Relaxed point defects in Ba2ScAlPo5 (Cmc21)

Each is one defect in a periodic cell, named by the atoms that it adds and removes. Nearby atoms may have rearranged, and its site needn't be the most stable one. Unless it was free, the lattice is the bulk crystal's, which may come from another functional.

One interstitial H atom (Al6Ba12HPo30Sc6, charge +1), loosely relaxed in r2SCAN:
55
Lattice="-6.8071 -10.3698 0 6.8071 -10.3698 0 0 0 14.4292" pbc="T T T"
Ba -0.04 -18.084 0.028
Ba -2.299 -7.72 0.014
Po -0.036 -14.528 0.394
Po -2.285 -4.155 0.371
Po 2.219 -4.142 0.37
Po -2.303 -11.36 2.209
Po 2.25 -11.371 2.207
Po -0.032 -0.99 2.204
Sc -0.033 -4.206 2.348
Sc -2.328 -14.574 2.354
Sc 2.258 -14.578 2.354
Po -4.564 -7.138 2.626
Po -0.026 -7.14 2.627
Po 4.484 -7.131 2.627
Al -4.585 -11.688 3.794
Al -0.027 -11.697 3.779
Al 4.521 -11.695 3.8
Po -0.036 -14.36 4.483
Po -2.282 -3.986 4.507
Po 2.216 -3.977 4.508
Ba -0.04 -18.139 5.233
Ba -2.293 -7.755 5.263
Ba 2.24 -7.739 5.288
Po -4.576 -10.36 6.115
Po -0.022 -10.369 6.108
Po 4.509 -10.371 6.124
Ba 2.251 -12.959 7.055
Ba -2.314 -12.932 7.058
Ba -0.023 -2.562 7.266
Po -2.261 -16.518 7.61
Po 2.223 -16.542 7.594
Po -0.031 -6.129 7.626
Po -2.293 -9.31 9.41
Po 2.24 -9.299 9.41
Po -0.026 -19.823 9.457
Sc -0.002 -16.755 9.552
Sc -2.311 -6.131 9.57
Sc 2.26 -6.096 9.578
Po -4.419 -13.513 9.843
Po 4.389 -13.525 9.84
Po -0.098 -13.674 9.85
H 1.725 -13.408 9.86
Al -4.543 -9.012 11.029
Al 4.489 -9.002 11.028
Al -0.027 -8.93 10.989
Po -2.264 -16.707 11.709
Po 2.223 -16.718 11.714
Po -0.035 -6.28 11.722
Ba -0.025 -2.53 12.429
Ba 2.25 -12.871 12.654
Ba -2.311 -12.847 12.653
Po -0.026 -10.255 13.311
Po -4.601 -10.292 13.367
Po 4.519 -10.295 13.36
Ba 2.236 -7.701 14.423

One interstitial H atom (Al6Ba12HPo30Sc6, charge -1), relaxed in r2SCAN:
55
Lattice="-6.8071 -10.3698 0 6.8071 -10.3698 0 0 0 14.4292" pbc="T T T"
Ba -2.265 -7.79 0.037
Ba 2.255 -7.793 0.037
Po -0.001 -14.473 0.357
Po -2.268 -4.186 0.369
Po 2.266 -4.183 0.37
Po -2.272 -11.388 2.202
Po 2.279 -11.39 2.201
Po 0.004 -1.048 2.205
Sc -2.265 -14.617 2.335
Sc 2.264 -14.619 2.333
Sc 0 -4.233 2.346
Po -4.596 -7.178 2.6
Po 4.586 -7.177 2.599
Po -0.005 -7.167 2.661
Al -4.536 -11.732 3.793
Al 0.001 -11.715 3.793
Al 4.538 -11.733 3.793
Po 0 -14.367 4.494
Po -2.29 -4.016 4.492
Po 2.29 -4.015 4.494
Ba -2.316 -7.768 5.293
Ba 2.31 -7.768 5.29
Ba -0.002 -18.118 5.357
Po -4.53 -10.412 6.113
Po 0.002 -10.391 6.108
Po 4.532 -10.412 6.112
Ba 0.002 -2.607 7.168
Ba -2.236 -13.007 7.269
Ba 2.239 -13.008 7.271
Po -0.003 -6.163 7.518
Po -2.26 -16.571 7.663
Po 2.255 -16.572 7.665
Po -0.005 -19.803 9.369
Po -2.251 -9.361 9.411
Po 2.245 -9.366 9.415
Sc -2.225 -6.13 9.507
Sc 2.221 -6.131 9.505
Po -4.569 -13.534 9.805
Po 4.577 -13.535 9.807
Po 0.002 -13.709 9.914
Sc -0.004 -16.785 9.993
Al -0.005 -8.987 10.997
Al -4.559 -8.942 10.977
Al 4.548 -8.943 10.979
H 0.006 -17.811 11.59
Po -0.002 -6.344 11.708
Po -2.595 -16.69 11.759
Po 2.586 -16.693 11.763
Ba -2.285 -12.908 12.439
Ba 2.285 -12.903 12.441
Ba 0.002 -2.568 12.471
Po -4.573 -10.298 13.29
Po -0.007 -10.33 13.317
Po 4.566 -10.296 13.293
Ba -0.004 -17.983 14.204
